Relaxed point defects in CaSr2Sn2O7 (Cmc21)

Each is one defect in a periodic cell, named by the atoms that it adds and removes. Nearby atoms may have rearranged, and its site needn't be the most stable one. Unless it was free, the lattice is the bulk crystal's, which may come from another functional.

One interstitial H atom (Ca8HO56Sn16Sr16, charge +1), loosely relaxed in r2SCAN+rVV10:
97
Lattice="0 0 11.3871 10.3085 2.8082 5.6935 0 11.2327 5.6935" pbc="T T T"
Sr 3.895 1.375 2.644
O 0 4.842 2.974
Ca 0.001 1.398 3.125
H -0.001 5.234 3.895
O 2.381 5.823 4.018
O 1.617 3.077 4.527
O 0.003 6.349 5.289
O 0.002 0.913 5.508
Sr 3.911 4.202 5.508
Sn 1.985 1.397 5.682
Sn 8.347 4.218 5.704
Sn 1.961 6.973 5.661
O 4.024 1.702 5.753
O 6.315 4.535 5.784
O 4.002 7.329 5.751
Ca 0.001 9.813 5.951
Ca -0.001 4.049 6.075
O 8.065 2.556 6.859
O 2.239 5.343 6.861
O 2.236 10.976 6.854
O 1.558 8.142 7.324
O 1.59 2.536 7.373
O 8.784 5.394 7.382
Sr 3.89 1.398 8.338
Sr 6.406 4.177 8.346
Sr 3.856 7.019 8.312
Sr 6.399 9.858 8.337
O 0.004 4.722 8.379
Sn 1.976 4.205 8.549
Sn 8.249 6.996 8.542
Sn 1.959 9.816 8.521
O 4.011 3.882 8.595
O 6.242 6.665 8.555
O 3.999 9.517 8.574
Ca 0 1.398 8.809
O 8.072 3.051 9.702
O 2.266 5.857 9.718
O 7.934 8.63 9.709
O 2.239 11.477 9.701
O 1.596 3.07 10.228
O 8.696 5.884 10.217
O 1.604 8.668 10.197
O 8.734 11.459 10.182
Sr 3.884 4.207 11.187
O 0 6.52 11.205
Sr 6.412 7.005 11.201
Sr 3.886 9.804 11.17
Sr 6.431 12.607 11.198
Sn 1.961 1.408 11.393
Sn 8.329 4.203 11.374
O 6.292 4.509 11.437
Sn 1.971 7.004 11.38
Sn 8.351 9.782 11.352
O 4.002 1.706 11.462
O 4.008 7.293 11.474
O 6.304 10.122 11.451
Ca -0.001 4.19 11.603
Ca 0.001 9.823 11.617
O 8.043 2.555 12.547
O 8.086 8.151 12.55
O 2.257 10.974 12.541
O 2.153 5.315 12.552
O 1.648 8.187 13.037
O 8.738 10.949 13.021
O 1.541 2.58 13.079
O 8.716 5.348 13.066
Sr 6.441 4.229 14.032
Sr 3.907 7.073 14.042
Sr 6.439 9.836 14.015
O 10.307 13.133 14.032
O 4.064 3.856 14.25
Sn 2.059 4.191 14.24
Sn 8.338 7.021 14.242
Sn 1.993 9.856 14.223
Sn 8.345 12.625 14.215
O 6.297 6.722 14.284
O 4.028 9.554 14.305
O 6.304 12.329 14.27
Ca 0 7.347 14.429
Ca 10.306 9.855 14.515
O 8.067 3.068 15.407
O 8.052 8.677 15.404
O 2.229 11.499 15.397
O 8.705 5.881 15.918
O 1.581 8.651 15.873
O 8.702 11.481 15.893
O 10.307 3.702 16.889
Sr 6.416 7.025 16.881
Sr 3.878 9.807 16.888
Sr 6.419 12.615 16.864
Sn 8.337 9.816 17.072
O 6.294 10.097 17.158
O 8.146 8.13 18.246
O 8.659 10.994 18.73
O 10.306 13.088 19.721
Sn 8.311 12.663 19.919
O 6.287 12.33 20.005

One interstitial H atom (Ca8HO56Sn16Sr16, charge -1), loosely relaxed in r2SCAN+rVV10:
97
Lattice="0 0 11.3871 10.3085 2.8082 5.6935 0 11.2327 5.6935" pbc="T T T"
Sr 3.888 1.406 2.661
O 2.216 5.865 4.01
O 1.584 3.073 4.531
O 6.345 4.247 5.441
Sr 3.889 4.203 5.509
O 0.004 6.525 5.524
O 3.957 7.478 5.577
Sn 1.959 1.4 5.684
O 4.008 1.691 5.748
Sn 8.364 4.167 5.651
Sn 1.97 7.036 5.685
Ca 0.023 4.206 5.997
O 8.089 2.521 6.837
O 2.21 5.353 6.863
O 2.238 10.961 6.855
H 5.012 5.6 6.998
O 1.595 2.536 7.373
O 8.581 5.346 7.357
O 1.598 8.159 7.384
Sr 3.886 1.359 8.309
Sr 6.33 4.271 8.283
Sr 3.919 7.017 8.302
O 10.289 7.512 8.317
O 0.003 4.712 8.381
Sr 6.431 9.838 8.356
Sn 1.974 9.831 8.54
Sn 1.978 4.199 8.564
Sn 8.324 7.037 8.573
O 4.023 9.552 8.594
O 3.972 3.764 8.725
Ca 10.262 4.246 8.808
O 6.322 6.791 8.812
O 8.02 3.103 9.676
O 2.289 5.872 9.713
O 8.13 8.743 9.693
O 2.251 11.488 9.705
O 8.745 5.89 10.244
O 1.619 8.685 10.228
O 8.696 11.527 10.235
O 1.56 3.076 10.256
O 0.016 0.88 11.222
O 10.301 3.69 11.174
Sr 3.891 4.187 11.223
Sr 3.895 9.807 11.182
Sr 6.42 12.664 11.155
Sr 6.421 6.988 11.267
Sn 1.966 1.403 11.393
Sn 8.331 4.208 11.386
Sn 1.978 7.005 11.393
Sn 8.344 9.841 11.394
O 4.006 1.686 11.486
O 6.292 4.499 11.498
O 4.018 7.323 11.503
O 6.3 10.137 11.451
Ca 0.005 9.805 11.622
Ca 10.302 12.607 11.681
O 8.085 2.512 12.505
O 2.258 10.968 12.536
O 2.227 5.339 12.551
O 8.069 8.18 12.574
O 1.579 2.523 13.089
O 8.701 5.353 13.074
O 1.619 8.136 13.078
O 8.714 10.97 13.085
Sr 6.433 9.831 14.032
O 0.023 10.326 13.963
Sr 6.436 4.188 14.104
Sr 3.878 7.048 14.091
O 10.306 13.153 14.073
Sn 1.958 4.206 14.235
Sn 1.964 9.828 14.223
Sn 8.33 12.652 14.24
O 3.999 3.901 14.267
O 6.293 6.709 14.309
Sn 8.334 7.022 14.258
O 4.015 9.563 14.268
O 6.293 12.319 14.282
Ca 10.307 4.211 14.494
Ca 0.007 7.03 14.518
Ca 10.306 9.839 14.504
O 8.246 3.084 15.298
O 8.075 8.707 15.387
O 2.242 11.497 15.395
O 8.702 5.886 15.934
O 1.536 8.699 15.893
O 8.694 11.507 15.926
Sr 3.901 9.888 16.846
Sr 6.349 6.864 16.944
O 10.304 9.317 16.885
Sr 6.409 12.667 16.853
Sn 8.318 9.811 17.084
O 6.294 10.191 17.156
Ca 10.281 7.005 17.346
O 7.986 8.149 18.248
O 8.714 10.929 18.78
Sn 8.369 12.626 19.897
O 6.312 12.368 19.989

One interstitial H atom (Ca8HO56Sn16Sr16, atomic moments summing to 0.7 μB), loosely relaxed in r2SCAN+rVV10:
97
Lattice="0 0 11.3871 10.3085 2.8082 5.6935 0 11.2327 5.6935" pbc="T T T"
Sr 3.879 1.404 2.644
O 2.238 5.864 4.011
O 1.594 3.067 4.527
Sr 3.836 4.161 5.459
O 0.002 6.51 5.498
Sn 1.96 1.388 5.693
O 4.007 1.685 5.747
Sn 8.352 4.209 5.698
O 6.281 4.472 5.666
Sn 1.968 7.021 5.688
O 3.997 7.378 5.7
Ca 0.007 4.194 5.971
Ca 0.002 9.804 5.966
H 5.243 5.507 6.835
O 8.035 2.561 6.869
O 2.251 5.354 6.858
O 2.24 10.968 6.857
O 1.604 2.539 7.376
O 8.661 5.333 7.397
O 1.597 8.151 7.38
Sr 3.883 1.397 8.331
Sr 3.896 7.022 8.32
O 10.293 7.526 8.335
Sr 6.42 9.83 8.347
Sr 6.421 4.206 8.397
O 0.005 4.724 8.356
Sn 1.974 4.21 8.547
Sn 1.965 9.826 8.538
O 4.004 3.865 8.642
Sn 8.329 7.024 8.557
O 4.009 9.528 8.597
O 6.3 6.729 8.69
Ca 0 1.415 8.808
Ca 10.298 4.229 8.817
Ca 0.002 7.042 8.808
O 8.067 3.056 9.721
O 2.264 5.877 9.705
O 8.072 8.7 9.705
O 2.246 11.486 9.705
O 1.587 3.077 10.235
O 8.72 5.884 10.241
O 1.597 8.695 10.229
O 8.696 11.515 10.24
O -0.001 0.886 11.194
O 10.306 3.688 11.197
Sr 3.884 4.195 11.194
Sr 6.419 7.009 11.215
Sr 3.884 9.812 11.182
Sr 6.418 12.627 11.186
Sn 1.964 1.401 11.388
Sn 8.343 4.206 11.396
Sn 1.967 7.017 11.385
Sn 8.343 9.826 11.387
O 4.009 1.693 11.455
O 6.298 4.504 11.453
O 4.008 7.321 11.475
O 6.296 10.132 11.453
O 2.232 5.349 12.545
O 8.054 2.544 12.558
O 8.069 8.17 12.559
O 2.247 10.963 12.552
O 1.587 2.53 13.076
O 8.706 5.342 13.083
O 1.598 8.146 13.078
O 8.701 10.963 13.076
Sr 6.415 4.214 14.044
Sr 3.875 7.035 14.05
Sr 6.421 9.837 14.029
O 10.303 13.148 14.034
Sn 1.953 4.21 14.225
Sn 8.346 7.023 14.234
Sn 1.961 9.827 14.233
Sn 8.339 12.637 14.237
O 3.998 3.902 14.271
O 6.298 6.717 14.268
O 4.009 9.535 14.289
O 6.294 12.333 14.296
O 8.072 3.083 15.396
O 8.048 8.681 15.403
O 2.243 11.493 15.398
O 8.692 5.897 15.937
O 1.583 8.696 15.917
O 8.699 11.497 15.924
Sr 6.419 7.054 16.823
O 10.303 9.314 16.881
Sr 3.881 9.841 16.866
Sr 6.421 12.63 16.88
Sn 8.336 9.822 17.086
O 6.293 10.131 17.142
Ca 10.307 7.01 17.347
Ca 10.3 12.609 17.351
O 8.031 8.16 18.255
O 8.695 10.959 18.776
O 10.304 13.147 19.726
Sn 8.337 12.641 19.935
O 6.292 12.335 19.996
Ca 10.303 9.842 20.196
